Relaxed structures from a DFT study of the Σ51 (551)[1-10] symmetric tilt grain boundary in CsCl-type RhAl

They can include metastable forms and reference structures, such as a clean host or a free molecule. Learned potentials proposed many of the starting structures, and made any amorphous part.

The cleaved cell (56 Al and 56 Rh atoms), relaxed in r2SCAN:
112
Lattice="4.2123 0 0 2.1061 15.0409 0 0 0 37.125" pbc="T T F"
Rh 3.07 7.157 6.962
Al 5.176 8.48 7.05
Rh 3.069 10.022 7.349
Al 5.175 11.495 7.405
Rh 3.069 12.939 7.752
Al 5.175 14.416 7.775
Rh 0.963 0.811 8.155
Al 3.07 2.284 8.192
Rh 0.965 3.743 8.561
Al 3.072 5.236 8.57
Rh 0.966 6.685 8.946
Al 3.071 8.188 9.111
Rh 5.175 9.688 9.366
Al 3.067 11.174 9.515
Rh 5.173 12.634 9.793
Al 3.067 14.113 9.923
Rh 3.069 0.529 10.196
Al 0.965 2.003 10.33
Rh 3.072 3.464 10.613
Al 0.968 4.929 10.743
Rh 3.075 6.399 11.017
Al 5.178 7.867 11.162
Rh 3.067 9.372 11.404
Al 5.17 10.854 11.603
Rh 3.061 12.335 11.824
Al 5.169 13.819 12.034
Rh 0.961 0.245 12.24
Al 3.072 1.7 12.455
Rh 0.969 3.158 12.695
Al 3.079 4.612 12.868
Rh 0.974 6.089 13.085
Al 3.074 7.583 13.266
Rh 5.173 9.069 13.458
Al 3.055 10.555 13.666
Rh 5.152 12.036 13.877
Al 3.052 13.53 14.09
Rh 5.168 14.997 14.308
Al 0.968 1.408 14.563
Rh 3.084 2.826 14.834
Al 0.984 4.269 14.994
Rh 3.094 5.758 15.131
Al 5.19 7.292 15.333
Rh 3.072 8.8 15.499
Al 5.134 10.308 15.784
Rh 3.007 11.763 15.913
Al 5.107 13.252 16.193
Rh 3.047 14.71 16.327
Al 3.081 0.94 16.96
Rh 1.002 2.452 17.016
Al 3.117 3.903 17.147
Rh 1.015 5.42 17.21
Al 3.1 6.941 17.264
Rh 5.199 8.506 17.484
Al 2.937 10.14 17.921
Rh 4.978 11.589 18.029
Al 2.853 13.071 18.079
Al 1.127 0.615 19.311
Rh 3.189 2.146 19.312
Al 1.076 3.707 19.286
Rh 3.173 5.192 19.296
Al 1.059 6.766 19.3
Rh 3.158 8.145 19.303
Rh 5.516 14.047 19.954
Al 3.426 12.618 20.469
Rh 5.497 11.248 20.717
Al 3.345 9.89 20.895
Rh 5.341 8.364 21.192
Al 3.23 6.853 21.328
Al 3.229 3.839 21.434
Rh 1.113 5.339 21.377
Rh 1.137 2.374 21.557
Al 3.268 0.887 21.68
Rh 3.299 14.529 22.113
Al 5.418 13.062 22.379
Rh 3.299 11.58 22.771
Al 5.388 10.125 22.958
Rh 3.253 8.629 23.184
Al 1.139 7.136 23.311
Rh 3.24 5.616 23.454
Al 1.14 4.13 23.586
Rh 3.254 2.67 23.725
Al 1.156 1.228 23.961
Rh 5.377 14.825 24.206
Al 3.275 13.383 24.492
Rh 5.381 11.894 24.77
Al 3.268 10.405 25.022
Rh 5.365 8.915 25.206
Al 3.254 7.423 25.377
Rh 1.144 5.932 25.511
Al 3.253 4.454 25.687
Rh 1.151 2.987 25.859
Al 3.26 1.513 26.113
Rh 1.156 0.081 26.304
Al 5.372 13.65 26.605
Rh 3.266 12.19 26.801
Al 5.369 10.71 27.086
Rh 3.259 9.204 27.232
Al 1.15 7.733 27.467
Rh 3.254 6.227 27.562
Al 1.15 4.788 27.804
Rh 3.257 3.297 27.907
Al 1.152 1.78 28.301
Rh 3.258 0.38 28.393
Rh 5.366 12.49 28.825
Al 3.261 13.972 28.794
Rh 5.366 9.504 29.246
Al 3.26 11.009 29.183
Rh 1.15 6.557 29.602
Al 3.257 8.022 29.612
Rh 1.151 3.633 29.947
Al 3.257 5.136 29.986
Al 3.257 2.208 30.163

The cleaved cell (56 Al and 56 Rh atoms), relaxed in r2SCAN:
112
Lattice="4.2123 0 0 2.1061 15.0409 0 0 0 37.125" pbc="T T F"
Al 0.881 2.663 6.93
Rh 2.987 4.102 7.147
Al 0.881 5.615 7.15
Rh 2.986 7.031 7.541
Al 5.092 8.493 7.54
Rh 2.985 9.946 7.927
Al 5.092 11.429 7.954
Rh 2.986 12.902 8.309
Al 5.093 14.383 8.303
Rh 0.881 0.814 8.677
Al 2.987 2.218 8.761
Rh 0.881 3.759 9.173
Al 2.988 5.255 9.305
Rh 5.094 6.693 9.585
Al 2.987 8.186 9.701
Rh 5.091 9.642 9.961
Al 2.985 11.136 10.082
Rh 5.09 12.599 10.348
Al 2.985 14.067 10.489
Rh 2.986 0.506 10.748
Al 0.882 1.954 10.928
Rh 2.99 3.447 11.191
Al 0.886 4.928 11.411
Rh 2.993 6.397 11.635
Al 5.097 7.875 11.812
Rh 2.986 9.352 12.007
Al 5.089 10.833 12.186
Rh 2.98 12.303 12.398
Al 5.089 13.792 12.602
Rh 0.88 0.212 12.81
Al 2.992 1.666 13.035
Rh 0.89 3.132 13.28
Al 3.001 4.585 13.48
Rh 0.898 6.075 13.702
Al 2.998 7.574 13.895
Rh 5.096 9.06 14.073
Al 2.978 10.541 14.269
Rh 5.074 12.016 14.459
Al 2.974 13.504 14.671
Rh 5.09 14.972 14.878
Al 0.894 1.382 15.145
Rh 3.012 2.8 15.416
Al 0.914 4.241 15.601
Rh 3.025 5.737 15.739
Al 5.122 7.28 15.953
Rh 3.002 8.788 16.114
Al 5.061 10.299 16.395
Rh 2.932 11.748 16.508
Al 5.034 13.235 16.776
Rh 2.973 14.689 16.895
Al 3.013 0.908 17.573
Rh 0.941 2.432 17.6
Al 3.057 3.877 17.746
Rh 0.956 5.403 17.813
Al 3.04 6.922 17.874
Rh 5.14 8.496 18.098
Al 2.863 10.138 18.549
Rh 4.901 11.585 18.629
Al 2.78 13.079 18.668
Rh 3.152 2.131 19.903
Al 1.033 3.692 19.879
Rh 3.128 5.174 19.896
Al 1.012 6.748 19.91
Rh 3.111 8.124 19.913
Al 1.103 0.596 20.011
Rh 5.474 14.033 20.549
Al 3.398 12.585 21.039
Rh 5.474 11.224 21.304
Al 3.315 9.858 21.511
Rh 5.308 8.339 21.809
Al 3.198 6.834 21.949
Al 3.198 3.837 22.041
Rh 1.08 5.328 21.988
Rh 1.108 2.37 22.14
Al 3.242 0.886 22.285
Rh 3.274 14.521 22.676
Al 5.394 13.048 22.961
Rh 3.28 11.568 23.35
Al 5.367 10.108 23.56
Rh 3.23 8.605 23.806
Al 1.115 7.116 23.947
Rh 3.217 5.602 24.082
Al 1.117 4.134 24.207
Rh 3.233 2.669 24.306
Al 1.136 1.233 24.541
Rh 5.359 14.828 24.77
Al 3.258 13.382 25.06
Rh 5.365 11.899 25.344
Al 3.251 10.403 25.607
Rh 5.347 8.91 25.816
Al 3.236 7.39 26.037
Rh 1.127 5.91 26.145
Rh 1.135 2.979 26.435
Al 3.236 4.438 26.361
Al 3.244 1.538 26.702
Rh 1.141 0.082 26.85
Al 5.357 13.676 27.165
Rh 3.252 12.207 27.36
Al 5.355 10.731 27.655
Rh 3.245 9.234 27.833
Al 1.135 7.715 28.065
Rh 3.241 6.195 28.216
Rh 3.243 3.256 28.512
Al 1.135 4.742 28.567
Rh 3.243 0.371 28.904
Al 1.137 1.827 28.885
Al 3.245 14.002 29.314
Rh 5.352 12.515 29.382
Al 3.246 11.06 29.732
Rh 5.353 9.567 29.828
Al 3.244 7.996 30.11
Rh 1.138 6.673 30.195
